Relaxed structures from a DFT study of an adlayer of CH3CH(CH3)O on Al-terminated γ-TiAl(110)

They can include metastable forms and reference structures, such as a clean host or a free molecule. Learned potentials proposed many of the starting structures, and made any amorphous part.

A slab (Al48C21H49O7Ti36), relaxed in rev-vdW-DF2 with the first 48 atoms held:
161
Lattice="12.1905 0 0 -4.0635 11.2331 0 0 0 27.5" pbc="T T F"
Al 0 1.404 6
Al 4.064 1.404 6
Al 8.127 1.404 6
Al 0 4.212 6
Al 4.064 4.212 6
Al 8.127 4.212 6
Al 0 7.021 6
Al 4.064 7.021 6
Al 8.127 7.021 6
Al 0 9.829 6
Al 4.064 9.829 6
Al 8.127 9.829 6
Ti 2.032 0 7.404
Ti 6.095 0 7.404
Ti 10.159 0 7.404
Ti 2.032 2.808 7.404
Ti 6.095 2.808 7.404
Ti 10.159 2.808 7.404
Ti -2.032 5.617 7.404
Ti 2.032 5.617 7.404
Ti 6.095 5.617 7.404
Ti -2.032 8.425 7.404
Ti 2.032 8.425 7.404
Ti 6.095 8.425 7.404
Al 0 1.404 8.808
Al 4.064 1.404 8.808
Al 8.127 1.404 8.808
Al 0 4.212 8.808
Al 4.064 4.212 8.808
Al 8.127 4.212 8.808
Al 0 7.021 8.808
Al 4.064 7.021 8.808
Al 8.127 7.021 8.808
Al 0 9.829 8.808
Al 4.064 9.829 8.808
Al 8.127 9.829 8.808
Ti 2.032 0 10.212
Ti 6.095 0 10.212
Ti 10.159 0 10.212
Ti 2.032 2.808 10.212
Ti 6.095 2.808 10.212
Ti 10.159 2.808 10.212
Ti -2.032 5.617 10.212
Ti 2.032 5.617 10.212
Ti 6.095 5.617 10.212
Ti -2.032 8.425 10.212
Ti 2.032 8.425 10.212
Ti 6.095 8.425 10.212
Al 0.017 1.402 11.617
Al 4.055 1.411 11.597
Al 8.111 1.38 11.63
Al 0.015 4.216 11.633
Al 4.068 4.217 11.603
Al 8.115 4.215 11.615
Al 0.017 7.003 11.618
Al 4.057 7.027 11.627
Al 8.127 7.033 11.636
Al 0.001 9.815 11.619
Al 4.04 9.846 11.631
Al 8.141 9.824 11.636
Ti 10.135 2.8 12.92
Ti 2.044 0.001 13.04
Ti 2.052 2.844 12.986
Ti 6.084 2.788 12.974
Ti 6.096 5.629 13.025
Ti 10.151 5.603 12.99
Ti 2.091 5.658 13.037
Ti -1.934 8.421 12.979
Ti 6.009 8.424 12.972
Ti 1.934 11.19 13.008
Ti 6.136 11.23 12.992
Ti 2.031 8.396 13.105
Al 4.069 1.436 14.293
Al 4.083 4.205 14.297
Al -0.053 1.393 14.36
Al 8.183 4.253 14.385
Al -0.029 7.001 14.421
Al 8.051 7.008 14.401
Al 3.987 9.796 14.434
Al 8.177 9.824 14.407
Al 8.139 1.433 14.602
Al -0.08 9.825 14.715
Al 4.266 7.01 14.75
Al -0.391 4.3 14.868
O 8.2 8.39 15.706
O 0.007 2.7 15.767
O 8.037 2.947 15.764
O 4.113 11.172 15.756
O -0.136 5.817 15.97
H -2.033 8.37 16.386
H 6.732 11.104 16.374
H 2.616 3.052 16.536
O 4.43 7.181 16.514
O -0.193 9.699 16.487
H 5.494 2.355 16.655
H 1.8 7.749 16.679
H 6.069 9.483 16.686
H 3.306 1.033 16.831
H 1.052 1.249 16.766
H 6.911 4.317 16.797
H 9.315 6.102 16.776
C 9.15 8.263 16.82
H 2.218 6.053 16.895
C 0.671 2.26 17.006
C 7.381 3.342 17.017
H 4.327 4.509 17.047
H 6.179 6.196 16.957
C 6.085 10.521 17.047
H 1.319 10.917 17.145
C 4.698 11.101 17.1
H -0.47 7.395 17.238
C 1.84 3.166 17.307
H 1.527 4.212 17.296
C 0.139 6.478 17.268
C 1.603 6.863 17.297
H 8.817 0.91 17.448
H 6.716 1.337 17.444
C 6.307 2.35 17.395
C 5.215 6.463 17.445
H -3.269 10.351 17.352
C 8.982 6.901 17.458
C 0.345 10.532 17.498
H 3.645 9.284 17.603
H 9.283 4.093 17.722
H 7.932 6.73 17.727
C 3.512 0.498 17.77
H 10.981 1.561 17.81
C -3.243 9.365 17.836
C 4.546 5.168 17.901
C 3.816 10.286 18.027
C -0.339 2.142 18.133
C 8.421 3.537 18.11
H 6.514 10.544 18.058
H 2.552 0.181 18.201
H 2.854 10.769 18.213
H 2.274 2.939 18.292
H -1.227 5.152 18.336
H 1.94 7.07 18.324
H 5.889 2.596 18.382
H 3.606 5.382 18.428
H 9.578 6.845 18.379
H 6.027 8.244 18.415
H 8.024 9.214 18.411
H 3.991 1.198 18.472
H 8.779 2.579 18.512
H -0.685 3.122 18.474
C -0.273 5.668 18.487
H -2.397 9.355 18.537
H 5.204 4.626 18.596
C 5.51 7.315 18.679
H 1.309 8.967 18.683
H 0.486 4.938 18.789
C 0.557 9.753 18.797
H 7.983 4.112 18.943
H 0.125 1.624 18.988
H 4.324 10.163 18.996
H -0.389 9.289 19.117
H 4.568 7.575 19.188
H -0.402 6.368 19.33
H 6.14 6.757 19.39
H 0.888 10.43 19.602

A slab (Al48C24H56O8Ti36), relaxed in rev-vdW-DF2 with the first 48 atoms held:
172
Lattice="12.1905 0 0 -4.0635 11.2331 0 0 0 27.5" pbc="T T F"
Al 0 1.404 6
Al 4.064 1.404 6
Al 8.127 1.404 6
Al 0 4.212 6
Al 4.064 4.212 6
Al 8.127 4.212 6
Al 0 7.021 6
Al 4.064 7.021 6
Al 8.127 7.021 6
Al 0 9.829 6
Al 4.064 9.829 6
Al 8.127 9.829 6
Ti 2.032 0 7.404
Ti 6.095 0 7.404
Ti 10.159 0 7.404
Ti 2.032 2.808 7.404
Ti 6.095 2.808 7.404
Ti 10.159 2.808 7.404
Ti -2.032 5.617 7.404
Ti 2.032 5.617 7.404
Ti 6.095 5.617 7.404
Ti -2.032 8.425 7.404
Ti 2.032 8.425 7.404
Ti 6.095 8.425 7.404
Al 0 1.404 8.808
Al 4.064 1.404 8.808
Al 8.127 1.404 8.808
Al 0 4.212 8.808
Al 4.064 4.212 8.808
Al 8.127 4.212 8.808
Al 0 7.021 8.808
Al 4.064 7.021 8.808
Al 8.127 7.021 8.808
Al 0 9.829 8.808
Al 4.064 9.829 8.808
Al 8.127 9.829 8.808
Ti 2.032 0 10.212
Ti 6.095 0 10.212
Ti 10.159 0 10.212
Ti 2.032 2.808 10.212
Ti 6.095 2.808 10.212
Ti 10.159 2.808 10.212
Ti -2.032 5.617 10.212
Ti 2.032 5.617 10.212
Ti 6.095 5.617 10.212
Ti -2.032 8.425 10.212
Ti 2.032 8.425 10.212
Ti 6.095 8.425 10.212
Al 0.022 1.365 11.625
Al 4.047 1.394 11.65
Al 8.13 1.447 11.624
Al 0.007 4.184 11.608
Al 4.06 4.243 11.604
Al 4.07 6.991 11.61
Al -0.002 7.058 11.595
Al -0.003 9.847 11.625
Al 4.05 9.845 11.611
Al 8.143 9.848 11.631
Al 8.145 4.211 11.684
Al 8.127 6.986 11.694
Ti 1.89 5.638 12.938
Ti -2.062 8.404 12.944
Ti 2.079 8.47 12.931
Ti 6.062 0.042 13.041
Ti 2.025 2.792 13.008
Ti 5.984 2.811 12.979
Ti 10.278 2.808 13.019
Ti 6.026 8.453 12.954
Ti 5.981 11.201 12.965
Ti -1.906 5.619 13.074
Ti 2.104 0.008 13.186
Ti 6.082 5.601 13.156
Al 8.082 1.294 14.309
Al -0.012 1.504 14.299
Al 3.89 4.12 14.252
Al 3.97 7.194 14.267
Al 8.08 9.542 14.292
Al 8.278 4.361 14.403
Al 0.006 7.032 14.42
Al 0.078 9.872 14.379
Al 0.05 4.249 14.8
Al 4.062 1.493 14.972
O 4.746 5.625 15.011
Al 4.514 9.824 14.974
O -3.461 11.134 15.078
Al 9.196 6.99 15.16
O 8.355 2.77 15.402
O 0.264 8.455 15.638
H 2.228 8.257 16.278
H -2.137 9.27 16.329
C 5.015 5.456 16.449
H 5.522 4.477 16.514
H 6.921 6.473 16.496
H -1.091 10.706 16.544
C -3.19 11.132 16.532
O 0.185 4.432 16.573
H 1.408 10.64 16.555
O 3.835 1.758 16.745
H 5.508 7.537 16.663
C 1.246 8.487 16.735
O 4.335 9.897 16.744
H 1.119 0.942 16.787
H 6.315 2.134 16.793
C 8.411 2.539 16.846
H 3.051 6.269 16.801
C -2.032 10.235 16.84
H 6.854 11.182 16.842
H 7.327 0.661 16.884
H 3.117 4.495 16.875
C 5.918 6.552 16.929
O 9.082 6.959 16.9
H 9.346 1.988 17.021
H 11.31 2.073 17.047
H 7.611 9.575 16.95
C 3.664 5.416 17.128
C 7.221 1.699 17.232
H 1.49 2.957 17.202
H 9.288 4.478 17.214
C 7.741 10.643 17.197
H 0.708 6.46 17.295
C 1.279 9.87 17.333
H 7.519 4.423 17.409
C 0.621 3.534 17.587
C 8.452 3.86 17.562
C 0.847 7.45 17.752
H 5.902 9.199 17.875
H -2.009 10.052 17.919
H 0.356 10.06 17.892
C -0.505 2.575 17.95
H 6.014 6.494 18.021
C 4.889 9.603 18.019
H 2.129 9.966 18.014
C 4.221 1.598 18.112
H 3.782 7.726 18.148
H 5.068 0.899 18.161
H 5.387 3.465 18.164
H 3.785 5.468 18.216
H -1.25 5.687 18.166
C 9.46 7.272 18.229
H -0.095 7.756 18.224
H -2.079 8.16 18.197
H 7.118 1.679 18.326
H 7.814 10.734 18.29
H 9.562 0.447 18.419
H 10.858 3.141 18.4
H 1.606 7.372 18.543
H 8.565 3.685 18.643
H 2.127 1.429 18.713
H -0.177 1.815 18.676
H 1.804 5.02 18.695
H 7.616 8.376 18.677
C 4.672 2.905 18.773
C 4.107 8.538 18.8
C 1.053 4.247 18.873
C -1.926 6.154 18.892
C 5.001 10.84 18.917
C 3.105 1.031 19.011
H 3.809 3.543 18.997
H -1.003 11.172 18.999
C 8.264 7.611 19.119
H 4.006 11.17 19.247
H 9.607 5.385 19.317
H 7.661 6.711 19.315
H 3.224 8.961 19.299
H 0.193 4.716 19.368
H 1.476 3.509 19.572
H 4.754 8.112 19.585
H 5.167 2.665 19.728
H -1.326 6.568 19.718
H 5.583 10.583 19.818
H 3.284 1.332 20.054
H 8.628 7.985 20.09

A slab (Al48C24H56O8Ti36), relaxed in rev-vdW-DF2 with the first 48 atoms held:
172
Lattice="12.1905 0 0 -4.0635 11.2331 0 0 0 27.5" pbc="T T F"
Al 0 1.404 6
Al 4.064 1.404 6
Al 8.127 1.404 6
Al 0 4.212 6
Al 4.064 4.212 6
Al 8.127 4.212 6
Al 0 7.021 6
Al 4.064 7.021 6
Al 8.127 7.021 6
Al 0 9.829 6
Al 4.064 9.829 6
Al 8.127 9.829 6
Ti 2.032 0 7.404
Ti 6.095 0 7.404
Ti 10.159 0 7.404
Ti 2.032 2.808 7.404
Ti 6.095 2.808 7.404
Ti 10.159 2.808 7.404
Ti -2.032 5.617 7.404
Ti 2.032 5.617 7.404
Ti 6.095 5.617 7.404
Ti -2.032 8.425 7.404
Ti 2.032 8.425 7.404
Ti 6.095 8.425 7.404
Al 0 1.404 8.808
Al 4.064 1.404 8.808
Al 8.127 1.404 8.808
Al 0 4.212 8.808
Al 4.064 4.212 8.808
Al 8.127 4.212 8.808
Al 0 7.021 8.808
Al 4.064 7.021 8.808
Al 8.127 7.021 8.808
Al 0 9.829 8.808
Al 4.064 9.829 8.808
Al 8.127 9.829 8.808
Ti 2.032 0 10.212
Ti 6.095 0 10.212
Ti 10.159 0 10.212
Ti 2.032 2.808 10.212
Ti 6.095 2.808 10.212
Ti 10.159 2.808 10.212
Ti -2.032 5.617 10.212
Ti 2.032 5.617 10.212
Ti 6.095 5.617 10.212
Ti -2.032 8.425 10.212
Ti 2.032 8.425 10.212
Ti 6.095 8.425 10.212
Al 0.024 1.393 11.627
Al 4.072 1.405 11.632
Al -0.007 4.179 11.634
Al 4.051 4.239 11.602
Al 8.127 4.193 11.632
Al -0.01 7.028 11.601
Al 4.049 7.045 11.61
Al 8.124 6.999 11.581
Al 0.011 9.797 11.614
Al 8.127 9.853 11.636
Al 8.094 1.393 11.665
Al 4.066 9.863 11.688
Ti 6.073 5.676 12.876
Ti -2.113 8.377 12.919
Ti 2.093 2.828 13.016
Ti -1.965 5.541 12.992
Ti 1.921 5.629 12.959
Ti 2.089 8.434 13.006
Ti 6.158 8.493 13.012
Ti -1.926 11.185 12.992
Ti 10.154 2.708 13.092
Ti 6.018 2.839 13.052
Ti 1.933 11.189 13.124
Ti 10.224 0.069 13.163
Al 0.356 1.346 14.286
Al 8.115 7.017 14.333
Al 7.749 1.393 14.421
Al 4.001 4.242 14.39
Al 7.986 4.235 14.416
Al -0.05 6.982 14.383
Al 4.001 7.138 14.374
Al -0.088 9.785 14.456
Al 8.264 9.786 14.62
Al 4.021 1.395 14.702
Al 0.104 4.157 14.694
O 9.605 1.384 14.753
Al 3.171 9.843 15.191
O 4.126 5.694 15.604
O 8.111 5.678 15.685
O -0.117 8.357 15.706
H 11.181 1.77 16.007
C 10.103 1.53 16.125
H 6.077 7.651 16.293
O 8.087 9.317 16.332
H 9.731 3.642 16.405
O -0.201 4.146 16.44
H 5.957 5.224 16.405
H 6.381 10.638 16.394
O 3.91 1.379 16.467
H -2.089 7.29 16.582
C 5.058 5.76 16.74
H 1.844 6.582 16.693
H 8.833 0.018 16.84
H 6.798 1.461 16.776
H 8.34 2.576 16.813
C 9.432 2.678 16.833
H 1.512 8.944 16.837
H 1.772 0.131 16.902
C 9.902 0.242 16.85
H 5.813 2.928 16.903
H -1.732 5.582 16.949
H 4.441 7.796 16.944
H 2.115 2.743 16.957
C 5.369 7.215 17.013
C 0.61 8.344 16.991
O 3.23 9.89 16.974
C 8.374 6.098 17.078
H 0.173 6.231 17.159
C 9.832 6.441 17.222
H 7.785 7.015 17.18
C 1.004 6.924 17.32
C 6.062 1.983 17.404
H 5.143 0.057 17.457
H 0.141 0.514 17.512
C 4.814 1.112 17.526
H -0.24 2.436 17.599
C 0.168 3.464 17.627
H 2.067 4.39 17.637
H -2.554 9.023 17.616
C -3.463 9.632 17.562
C 1.669 3.376 17.736
H 4.165 4.043 17.706
H -0.671 9.937 17.703
C -3.053 11.094 17.651
H 7.107 4.456 17.805
H 10.225 0.351 17.895
H 9.732 2.656 17.889
C 4.451 5.073 17.944
H 5.766 7.346 18.029
C 7.926 5.097 18.139
C -0.192 9.027 18.084
H 4.902 9.575 18.13
H 3.561 5.608 18.298
H -2.148 6.702 18.272
C 3.821 9.743 18.271
H 6.524 2.196 18.378
H 1.298 6.843 18.376
H 8.747 4.452 18.466
H 3.231 7.641 18.489
H -0.951 8.369 18.525
H 1.422 0.079 18.648
H 8.089 0.665 18.685
H 1.967 2.973 18.715
H -1.481 4.288 18.836
H 5.179 5.05 18.768
H 7.622 8.178 18.776
C 7.87 9.247 18.773
H 6.931 9.817 18.808
C 4.162 1.314 18.894
C -0.4 4.116 18.895
H 0.489 9.333 18.891
H 3.212 0.774 18.97
H 7.576 5.653 19.025
H 3.975 2.378 19.094
H 0.085 5.078 19.108
C 3.28 8.559 19.075
C 3.639 10.985 19.145
H 2.575 11.132 19.374
H 2.28 8.771 19.476
H 4.833 0.942 19.683
H -0.209 3.446 19.748
H 8.43 9.46 19.698
H 3.95 8.379 19.931
H 4.17 10.831 20.098

A slab (Al48C24H56O8Ti36), relaxed in rev-vdW-DF2 with the first 48 atoms held:
172
Lattice="12.1905 0 0 -4.0635 11.2331 0 0 0 27.5" pbc="T T F"
Al 0 1.404 6
Al 4.064 1.404 6
Al 8.127 1.404 6
Al 0 4.212 6
Al 4.064 4.212 6
Al 8.127 4.212 6
Al 0 7.021 6
Al 4.064 7.021 6
Al 8.127 7.021 6
Al 0 9.829 6
Al 4.064 9.829 6
Al 8.127 9.829 6
Ti 2.032 0 7.404
Ti 6.095 0 7.404
Ti 10.159 0 7.404
Ti 2.032 2.808 7.404
Ti 6.095 2.808 7.404
Ti 10.159 2.808 7.404
Ti -2.032 5.617 7.404
Ti 2.032 5.617 7.404
Ti 6.095 5.617 7.404
Ti -2.032 8.425 7.404
Ti 2.032 8.425 7.404
Ti 6.095 8.425 7.404
Al 0 1.404 8.808
Al 4.064 1.404 8.808
Al 8.127 1.404 8.808
Al 0 4.212 8.808
Al 4.064 4.212 8.808
Al 8.127 4.212 8.808
Al 0 7.021 8.808
Al 4.064 7.021 8.808
Al 8.127 7.021 8.808
Al 0 9.829 8.808
Al 4.064 9.829 8.808
Al 8.127 9.829 8.808
Ti 2.032 0 10.212
Ti 6.095 0 10.212
Ti 10.159 0 10.212
Ti 2.032 2.808 10.212
Ti 6.095 2.808 10.212
Ti 10.159 2.808 10.212
Ti -2.032 5.617 10.212
Ti 2.032 5.617 10.212
Ti 6.095 5.617 10.212
Ti -2.032 8.425 10.212
Ti 2.032 8.425 10.212
Ti 6.095 8.425 10.212
Al -0.022 1.377 11.622
Al 8.163 1.456 11.612
Al -0.013 4.191 11.622
Al 4.053 4.217 11.608
Al 4.041 6.993 11.623
Al 0.035 7.073 11.612
Al 4.051 9.807 11.622
Al 8.117 9.833 11.608
Al 4.066 1.377 11.703
Al 8.168 4.24 11.654
Al 8.13 6.993 11.703
Al 0.041 9.857 11.654
Ti 1.94 2.786 12.947
Ti 6.075 2.842 12.93
Ti 1.931 5.588 12.94
Ti 6.004 8.402 12.947
Ti -2.053 8.459 12.93
Ti 5.995 11.205 12.939
Ti 6.235 0.053 13.046
Ti -1.892 5.67 13.047
Ti 10.18 2.86 13.138
Ti 6.008 5.576 13.139
Ti 2.053 8.477 13.139
Ti -2.12 11.193 13.14
Al -0.061 1.48 14.307
Al 3.937 3.929 14.262
Al 8.212 4.505 14.316
Al 4.003 7.097 14.307
Al 8 9.546 14.263
Al 0.086 10.124 14.316
Al 8.142 1.317 14.357
Al 0.014 6.936 14.357
Al 0.417 4.172 14.949
O 4.704 5.472 15.048
Al 4.482 9.787 14.95
O -3.423 11.089 15.049
Al 5.142 1.531 15.144
O 8.818 2.894 15.14
Al 9.203 7.147 15.144
O 0.691 8.513 15.141
H 10.516 2.713 16.297
H 2.388 8.33 16.3
H 5.738 4.332 16.408
C 5.124 5.248 16.447
H -2.388 9.95 16.409
C -3.003 10.866 16.448
H 2.879 0.799 16.457
C 9.445 2.883 16.482
H 6.943 6.414 16.46
C 1.317 8.5 16.483
H 1.4 1.748 16.595
H 5.463 7.363 16.595
O 0.321 4.246 16.736
H 9.912 4.979 16.705
O 4.385 9.862 16.737
H 1.784 10.596 16.708
C 1.876 0.807 16.903
H 9.136 0.765 16.855
O 5.068 1.881 16.874
H 1.003 6.382 16.854
C 5.939 6.422 16.904
O 9.13 7.496 16.874
H 11.206 0.096 16.979
H 3.478 3.976 17.02
H 3.078 5.712 16.978
H 7.543 9.593 17.021
C 9.254 4.224 17.148
H 8.208 4.561 17.069
H 0.08 10.177 17.07
H 7.743 1.798 17.199
C 3.858 4.985 17.242
H -0.388 7.419 17.198
C 1.125 9.84 17.151
C 7.923 10.602 17.243
C 8.837 1.745 17.251
C 0.706 7.362 17.25
H -0.476 1.928 17.797
H 1.758 3.246 17.834
H 3.59 7.542 17.796
H 5.822 8.862 17.836
H 1.972 0.802 17.995
C 0.77 3.72 17.977
H 6.033 6.417 17.995
C 4.833 9.335 17.979
H 6.802 3.41 18.136
H -1.33 9.028 18.137
H 6.258 0.856 18.216
C 5.49 1.654 18.21
H 9.496 4.144 18.217
H -1.87 6.473 18.216
C 9.552 7.27 18.21
H 1.367 9.76 18.22
H 9.13 1.798 18.307
H 4.047 5.05 18.322
H 0.998 7.414 18.307
H 8.112 10.668 18.323
C -0.178 2.663 18.55
C 3.885 8.277 18.549
H 3.907 0.254 18.813
C 6.114 2.913 18.828
H 1.756 5.493 18.831
H 7.97 5.868 18.813
C -2.017 8.53 18.829
H 5.818 11.108 18.834
H -1.085 3.135 18.955
H 2.977 8.748 18.952
C 4.348 1.206 19.125
H 3.558 1.974 19.144
H 5.334 3.632 19.117
C 0.946 4.794 19.057
C 8.41 6.821 19.125
H 7.619 7.588 19.144
H -2.798 9.246 19.118
C 5.007 10.409 19.058
H 0.011 5.362 19.189
H 4.073 10.978 19.187
H 0.315 2.124 19.375
H 4.377 7.739 19.375
H 6.678 2.645 19.736
H -1.452 8.261 19.736
H 1.184 4.302 20.014
H 5.243 9.917 20.016
H 4.729 1.085 20.152
H 8.792 6.7 20.152

A slab (Al48C24H56O8Ti36), relaxed in rev-vdW-DF2 with the first 48 atoms held:
172
Lattice="12.1905 0 0 -4.0635 11.2331 0 0 0 27.5" pbc="T T F"
Al 0 1.404 6
Al 4.064 1.404 6
Al 8.127 1.404 6
Al 0 4.212 6
Al 4.064 4.212 6
Al 8.127 4.212 6
Al 0 7.021 6
Al 4.064 7.021 6
Al 8.127 7.021 6
Al 0 9.829 6
Al 4.064 9.829 6
Al 8.127 9.829 6
Ti 2.032 0 7.404
Ti 6.095 0 7.404
Ti 10.159 0 7.404
Ti 2.032 2.808 7.404
Ti 6.095 2.808 7.404
Ti 10.159 2.808 7.404
Ti -2.032 5.617 7.404
Ti 2.032 5.617 7.404
Ti 6.095 5.617 7.404
Ti -2.032 8.425 7.404
Ti 2.032 8.425 7.404
Ti 6.095 8.425 7.404
Al 0 1.404 8.808
Al 4.064 1.404 8.808
Al 8.127 1.404 8.808
Al 0 4.212 8.808
Al 4.064 4.212 8.808
Al 8.127 4.212 8.808
Al 0 7.021 8.808
Al 4.064 7.021 8.808
Al 8.127 7.021 8.808
Al 0 9.829 8.808
Al 4.064 9.829 8.808
Al 8.127 9.829 8.808
Ti 2.032 0 10.212
Ti 6.095 0 10.212
Ti 10.159 0 10.212
Ti 2.032 2.808 10.212
Ti 6.095 2.808 10.212
Ti 10.159 2.808 10.212
Ti -2.032 5.617 10.212
Ti 2.032 5.617 10.212
Ti 6.095 5.617 10.212
Ti -2.032 8.425 10.212
Ti 2.032 8.425 10.212
Ti 6.095 8.425 10.212
Al 0.02 1.365 11.627
Al 8.129 1.446 11.622
Al 0.006 4.184 11.61
Al 4.059 4.243 11.604
Al 4.069 6.99 11.611
Al -0.003 7.057 11.596
Al -0.004 9.846 11.626
Al 4.049 9.845 11.609
Al 8.142 9.848 11.631
Al 4.047 1.393 11.651
Al 8.144 4.212 11.683
Al 8.125 6.986 11.694
Ti 1.889 5.636 12.94
Ti -2.066 8.402 12.945
Ti 2.081 8.471 12.933
Ti 6.067 0.036 13.04
Ti 2.027 2.79 13.012
Ti 5.987 2.81 12.977
Ti 10.273 2.808 13.019
Ti 6.02 8.454 12.956
Ti 5.978 11.198 12.965
Ti -1.91 5.619 13.074
Ti 2.105 0.008 13.188
Ti 6.081 5.602 13.156
Al 8.077 1.293 14.308
Al -0.014 1.505 14.298
Al 3.894 4.119 14.251
Al 3.966 7.189 14.269
Al 8.076 9.541 14.289
Al 8.272 4.359 14.402
Al 0.002 7.032 14.421
Al 0.077 9.871 14.381
Al 0.041 4.249 14.799
Al 4.019 1.491 14.978
O 4.739 5.624 15.019
Al 4.476 9.823 14.965
O -3.471 11.133 15.078
Al 9.181 6.989 15.16
O 8.352 2.766 15.4
O 0.249 8.455 15.642
H 2.21 8.261 16.292
H -2.159 9.265 16.33
H 5.502 4.474 16.528
C 4.996 5.453 16.459
H 6.903 6.469 16.523
C -3.211 11.128 16.534
O 0.164 4.428 16.574
H 1.375 10.641 16.57
H -1.112 10.699 16.551
H 5.487 7.533 16.672
C 1.225 8.487 16.744
O 4.298 9.903 16.736
H 1.097 0.936 16.793
O 3.81 1.762 16.752
H 6.289 2.167 16.79
C 8.394 2.536 16.846
H 3.028 6.264 16.793
C -2.054 10.229 16.844
H 6.831 11.179 16.83
H 7.277 0.678 16.879
H 3.095 4.49 16.872
C 5.895 6.549 16.945
O 9.062 6.955 16.899
H 7.586 9.571 16.939
H 9.318 1.968 17.026
H 11.287 2.071 17.042
C 3.64 5.413 17.127
C 7.188 1.717 17.229
H 1.47 2.954 17.205
H 9.308 4.456 17.213
C 7.716 10.637 17.189
H 0.689 6.456 17.295
C 1.25 9.869 17.346
H 7.537 4.44 17.398
C 0.598 3.529 17.588
C 8.457 3.858 17.558
C 0.822 7.446 17.756
C -0.526 2.567 17.948
H 5.87 9.204 17.861
H -2.035 10.044 17.923
H 0.326 10.052 17.905
H 5.978 6.494 18.038
C 4.856 9.607 18.01
H 2.099 9.968 18.028
C 4.193 1.6 18.119
H 3.746 7.732 18.138
H 5.042 0.903 18.169
H 5.356 3.471 18.183
H 3.752 5.468 18.216
H -1.272 5.689 18.178
C 9.436 7.271 18.23
H -0.124 7.748 18.221
H -2.104 8.159 18.197
H 7.086 1.697 18.322
H 7.782 10.726 18.283
H 9.538 0.447 18.415
H 10.838 3.129 18.404
H 8.559 3.683 18.64
H 1.575 7.368 18.553
H 2.099 1.431 18.718
H -0.196 1.802 18.667
H 1.778 5.014 18.702
H 7.586 8.371 18.667
C 4.639 2.907 18.786
C 4.078 8.54 18.792
C 1.025 4.242 18.876
C -1.952 6.156 18.899
C 4.97 10.842 18.909
C 3.076 1.029 19.014
H 3.774 3.542 19.008
H -1.034 11.17 18.996
C 8.236 7.612 19.115
H 3.974 11.176 19.233
H 9.581 5.387 19.323
H 7.638 6.711 19.317
H 3.199 8.962 19.299
H 0.163 4.711 19.367
H 1.444 3.503 19.577
H 4.73 8.109 19.57
H 5.129 2.664 19.743
H -1.358 6.573 19.727
H 5.545 10.582 19.813
H 3.255 1.323 20.06
H 8.598 7.995 20.083
